Relaxed structures from a DFT study of the gas-phase addition MoO2F2 + CH3OH → MoO(CH3O)(OH)F2

They can include metastable forms and fragments. Learned potentials proposed many of the starting structures.

A free molecule (1 C, 2 F, 4 H, 1 Mo and 3 O atoms, singlet), relaxed in ωB97X-D3(BJ):
11
pbc="F F F"
Mo -1.137 -0.008 0.412
C 1.702 0.637 -0.2
H 2.255 1.548 -0.471
H 2.154 0.179 0.694
H 1.721 -0.08 -1.038
O 0.356 0.985 0.066
F -2.094 -1.594 0.717
F -0.668 -0.168 2.203
O -0.723 -0.886 -1.219
H -1.218 -1.701 -1.375
O -2.349 1.087 0.211

The reactants' complex (1 C, 2 F, 4 H, 1 Mo and 3 O atoms, singlet), relaxed in ωB97X-D3(BJ):
11
pbc="F F F"
Mo -1.302 -0.685 0.503
F -1.483 0.708 1.764
F -2.924 -1.432 0.974
O -0.224 -1.947 0.664
O -1.471 -0.337 -1.121
C 1.446 0.446 -0.742
H 0.928 0.777 -1.654
H 1.697 -0.618 -0.826
H 2.36 1.033 -0.572
O 0.58 0.565 0.401
H 0.391 1.49 0.61
